Relaxed crystal structures

CoBeP (F-43m), relaxed in r2SCAN:
{"group": "F-43m", "cell": {"a": 5.099}, "sites": [["P", "4a", 0, 0, 0], ["Co", "4c", 0.25, 0.25, 0.25], ["Be", "4d", 0.75, 0.75, 0.75]]}

TaCoP (Pnma), relaxed in LDA:
{"group": "Pnma", "cell": {"a": 6.009, "b": 3.541, "c": 6.822}, "sites": [["Ta", "4c", 0.0246, 0.25, 0.673], ["Co", "4c", 0.148, 0.25, 0.0633], ["P", "4c", 0.7793, 0.25, 0.12]]}

TaFeP (Pnma), relaxed in LDA:
{"group": "Pnma", "cell": {"a": 6.019, "b": 3.533, "c": 6.817}, "sites": [["Ta", "4c", 0.0215, 0.25, 0.6768], ["Fe", "4c", 0.1417, 0.25, 0.063], ["P", "4c", 0.7778, 0.25, 0.1186]]}
